Relaxed structures: Pnma Sb2Se3(100) on I41/amd TiO2(112)

2 cells of Sb2Se3(100) on 3 of TiO2(112), with [010] along [3-1-1]; the film is strained by −1.1% and −4.5% in the plane and +3.2% along its normal. The learned potential PET-MAD placed the film on the substrate, for up to three pairs of terminations. DFT then relaxed up to 6 Å on each side of the interface, with the rest of the substrate held and the rest of the film rigid, and the same atoms of each slab alone.

The interface (96 O, 32 Sb, 48 Se and 48 Ti atoms), relaxed in r2SCAN+rVV10:
224
Lattice="5.3533 5.4594 0 -10.7065 5.4594 0 0 0 57.6" pbc="T T F"
O -0.078 2.22 6.82
O -6.616 4.95 6.822
O -1.263 4.95 6.822
O 4.09 4.95 6.822
O -5.431 7.679 6.82
O -0.078 7.679 6.82
Ti -1.125 1.005 7.807
Ti -5.57 3.733 7.807
Ti -0.217 3.733 7.807
Ti -6.478 6.464 7.807
Ti -1.125 6.464 7.807
Ti -5.57 9.193 7.807
O 0.067 0.151 8.801
O -1.406 2.88 8.802
O -5.286 5.611 8.801
O 0.067 5.611 8.801
O -6.759 8.339 8.802
O -1.406 8.339 8.802
O -4.019 3.515 9.064
O 1.334 3.515 9.064
O -8.027 6.245 9.062
O -2.674 6.245 9.062
O 2.68 6.245 9.062
O -4.019 8.975 9.064
Ti -2.759 2.453 10.09
Ti -9.287 5.182 10.086
Ti -3.934 5.182 10.086
Ti 1.419 5.182 10.086
Ti -8.112 7.912 10.09
Ti -2.759 7.912 10.09
O 1.326 1.464 11.055
O -8.019 4.193 11.057
O -2.665 4.193 11.057
O 2.688 4.193 11.057
O -4.028 6.923 11.055
O 1.326 6.923 11.055
O -1.363 2.121 11.44
O -5.33 4.851 11.439
O 0.023 4.851 11.439
O -6.716 7.58 11.44
O -1.363 7.58 11.44
O -5.33 10.311 11.439
Ti 0 1.102 12.401
Ti -6.692 3.832 12.401
Ti -1.338 3.832 12.401
Ti -5.353 6.561 12.401
Ti 0 6.562 12.401
Ti -6.692 9.291 12.401
O -5.353 2.831 13.374
O 0 2.831 13.374
O -6.692 5.561 13.374
O -1.338 5.561 13.374
O 4.015 5.561 13.374
O -5.353 8.291 13.374
O -2.677 3.52 13.761
O 2.677 3.52 13.761
O -9.368 6.25 13.761
O -4.015 6.25 13.761
O 1.338 6.249 13.761
O -2.677 8.979 13.761
Ti -4.015 2.519 14.734
Ti 1.338 2.519 14.734
Ti -8.03 5.249 14.734
Ti -2.677 5.249 14.734
Ti 2.677 5.249 14.734
Ti -4.015 7.979 14.734
O -2.677 1.519 15.707
O -4.015 4.249 15.707
O 1.338 4.249 15.707
O -8.03 6.979 15.707
O -2.677 6.979 15.707
O -4.015 9.708 15.707
O 0 2.208 16.094
O -6.692 4.937 16.094
O -1.338 4.937 16.094
O 4.015 4.937 16.094
O -5.353 7.667 16.094
O 0 7.667 16.094
Ti -1.338 1.207 17.067
Ti -5.353 3.937 17.067
Ti 0 3.937 17.067
Ti -6.692 6.667 17.067
Ti -1.338 6.667 17.067
Ti -5.353 9.396 17.067
O 0 0.207 18.04
O -1.338 2.937 18.04
O -5.353 5.666 18.04
O 0 5.666 18.04
O -6.692 8.396 18.04
O -1.338 8.396 18.04
O -4.015 3.625 18.427
O 1.338 3.625 18.427
O -8.03 6.355 18.427
O -2.677 6.355 18.427
O 2.677 6.355 18.427
O -4.015 9.084 18.427
Ti -2.677 2.625 19.4
Ti -9.368 5.354 19.4
Ti -4.015 5.354 19.4
Ti 1.338 5.354 19.4
Ti -8.03 8.084 19.4
Ti -2.677 8.084 19.4
O -4.051 7.078 20.341
O 1.31 1.622 20.36
O -8.002 4.343 20.364
O -2.664 4.34 20.382
O 2.707 4.349 20.354
O 1.319 7.064 20.374
O -5.351 5.001 20.746
O -6.696 7.731 20.743
O -5.332 10.461 20.748
O -1.348 2.279 20.761
O 0.007 4.99 20.766
O -1.355 7.721 20.757
Ti -0.054 1.312 21.716
Ti -6.627 4.018 21.721
Ti -5.4 6.733 21.729
Ti -0.077 6.732 21.718
Ti -6.616 9.468 21.685
Ti -1.304 4.029 21.757
O -5.369 2.935 22.743
O 4.058 5.666 22.736
O -0.028 2.944 22.793
O -6.646 5.672 22.781
O -1.328 5.675 22.782
O -5.403 8.4 22.773
O -3.99 6.358 22.916
O -2.65 3.591 23.037
O 2.698 3.609 22.955
O -9.369 6.348 22.967
O 1.275 6.329 23.036
O -2.637 9.073 22.988
Ti -3.873 2.741 24.028
Ti 1.548 2.771 24.003
Ti -8.219 5.499 24.01
Ti 2.537 5.495 23.956
Ti -3.852 8.242 23.98
Ti -2.903 5.481 24.05
O -4.14 4.337 24.847
O -2.574 1.559 24.889
O 1.517 4.288 25.024
O -8.13 7.02 25.003
O -2.894 7.036 25.004
O -3.953 9.772 24.966
Se -1.865 4.706 26.763
Se 0.557 7.511 26.864
Sb -2.194 2.19 27.57
Sb 0.625 4.903 27.681
Se -5.473 5.618 27.714
Se -2.806 8.389 27.783
Se 0.748 2.043 28.905
Se 3.487 4.746 28.963
Sb -5.976 3.465 29.148
Sb -3.326 6.203 29.116
Sb -7.192 7.429 29.886
Sb -4.46 10.132 29.947
Se -2.77 2.845 30.029
Se -0.084 5.579 30.098
Se -7.356 4.963 31.116
Se -4.689 7.654 31.076
Sb -0.141 2.919 31.203
Sb 2.595 5.612 31.264
Se 2.563 2.945 32.123
Se -0.089 0.211 32.16
Se -5.418 2.917 33.057
Se -2.742 5.646 33.057
Sb -5.373 5.551 33.891
Sb -2.697 8.28 33.891
Se -2.007 2.183 34.056
Se 0.669 4.913 34.056
Se -8.094 5.574 35.052
Se -5.417 8.304 35.052
Sb -1.679 4.54 35.266
Sb 0.997 7.27 35.266
Sb -0.325 0.38 36.053
Sb 2.352 3.11 36.053
Se -4.6 4.786 36.27
Se -1.923 7.515 36.27
Se 0.014 2.72 37.278
Se 2.691 5.449 37.278
Sb -7.327 4.824 37.442
Sb -4.65 7.553 37.442
Se -7.284 7.453 38.265
Se -4.607 10.182 38.265
Se -1.935 4.72 39.249
Se 0.742 7.45 39.249
Sb -1.977 2.093 40.084
Sb 0.7 4.823 40.084
Se -5.346 5.467 40.245
Se -2.669 8.197 40.245
Se 0.747 2.066 41.246
Se 3.424 4.796 41.246
Sb -5.674 3.111 41.452
Sb -2.997 5.84 41.452
Sb -7.032 7.265 42.254
Sb -4.355 9.995 42.254
Se -2.748 2.86 42.464
Se -0.072 5.59 42.464
Se -7.37 4.922 43.472
Se -4.693 7.652 43.472
Sb -0.015 2.83 43.629
Sb 2.661 5.56 43.629
Se -0.066 0.196 44.465
Se 2.611 2.925 44.465
Se -5.418 2.917 45.439
Se -2.742 5.646 45.439
Sb -5.395 5.591 46.314
Sb -2.719 8.321 46.314
Se -1.954 2.151 46.523
Se 0.723 4.881 46.523
Se -8.113 5.578 47.474
Se -5.436 8.308 47.474
Sb -1.713 4.596 47.643
Sb 0.964 7.326 47.643
Se -4.575 4.765 48.633
Se -1.898 7.495 48.633
Sb -0.498 0.552 48.68
Sb 2.179 3.282 48.68
Se -0.091 2.827 49.949
Sb -7.39 4.876 49.855
Se 2.586 5.557 49.949
Sb -4.713 7.606 49.855
Se -7.267 7.435 50.792
Se -4.591 10.165 50.792

The strained slab of Pnma Sb2Se3(100) alone (32 Sb and 48 Se atoms), relaxed in r2SCAN+rVV10:
80
Lattice="5.3533 5.4594 0 -10.7065 5.4594 0 0 0 38.4" pbc="T T F"
Se -1.938 4.763 7.211
Se 0.739 7.492 7.211
Se -5.459 5.596 8.041
Se -2.782 8.325 8.041
Sb -2.064 2.203 8.133
Sb 0.613 4.933 8.132
Sb -5.876 3.334 9.318
Sb -3.199 6.063 9.318
Se 0.755 2.096 9.355
Se 3.431 4.827 9.355
Sb -7.08 7.367 10.343
Sb -4.403 10.096 10.343
Se -2.769 2.89 10.509
Se -0.093 5.619 10.508
Se -7.32 4.934 11.462
Se -4.643 7.663 11.463
Sb -0.06 2.892 11.682
Sb 2.616 5.623 11.682
Se -0.065 0.218 12.547
Se 2.612 2.948 12.546
Se -5.426 2.952 13.475
Se -2.75 5.682 13.475
Sb -5.381 5.586 14.309
Sb -2.705 8.316 14.309
Se -2.015 2.219 14.474
Se 0.662 4.948 14.474
Se -8.101 5.609 15.47
Se -5.425 8.339 15.47
Sb -1.687 4.576 15.684
Sb 0.99 7.306 15.684
Sb -0.333 0.416 16.47
Sb 2.344 3.146 16.47
Se -4.607 4.821 16.688
Se -1.931 7.551 16.688
Se 0.006 2.755 17.695
Se 2.683 5.485 17.695
Sb -7.334 4.859 17.86
Sb -4.658 7.589 17.86
Se -7.292 7.488 18.682
Se -4.615 10.218 18.682
Se -1.943 4.755 19.666
Se 0.734 7.485 19.666
Sb -1.985 2.128 20.501
Sb 0.692 4.858 20.501
Se -5.354 5.503 20.662
Se -2.677 8.232 20.662
Se 0.739 2.102 21.663
Se 3.416 4.831 21.663
Sb -5.682 3.146 21.87
Sb -3.005 5.876 21.87
Sb -7.04 7.301 22.671
Sb -4.363 10.03 22.671
Se -2.756 2.896 22.881
Se -0.08 5.625 22.881
Se -7.378 4.958 23.889
Se -4.701 7.687 23.889
Sb -0.023 2.866 24.047
Sb 2.653 5.596 24.047
Se -0.074 0.231 24.882
Se 2.603 2.961 24.882
Se -5.426 2.952 25.856
Se -2.75 5.682 25.856
Sb -5.403 5.627 26.732
Sb -2.727 8.357 26.732
Se -1.962 2.187 26.941
Se 0.715 4.917 26.941
Se -8.121 5.614 27.891
Se -5.444 8.344 27.891
Sb -1.721 4.632 28.061
Sb 0.956 7.362 28.061
Se -4.583 4.801 29.05
Se -1.906 7.531 29.05
Sb -0.505 0.588 29.097
Sb 2.171 3.317 29.097
Sb -7.398 4.912 30.272
Sb -4.721 7.641 30.272
Se -0.099 2.863 30.366
Se 2.578 5.593 30.366
Se -7.275 7.471 31.209
Se -4.598 10.2 31.209
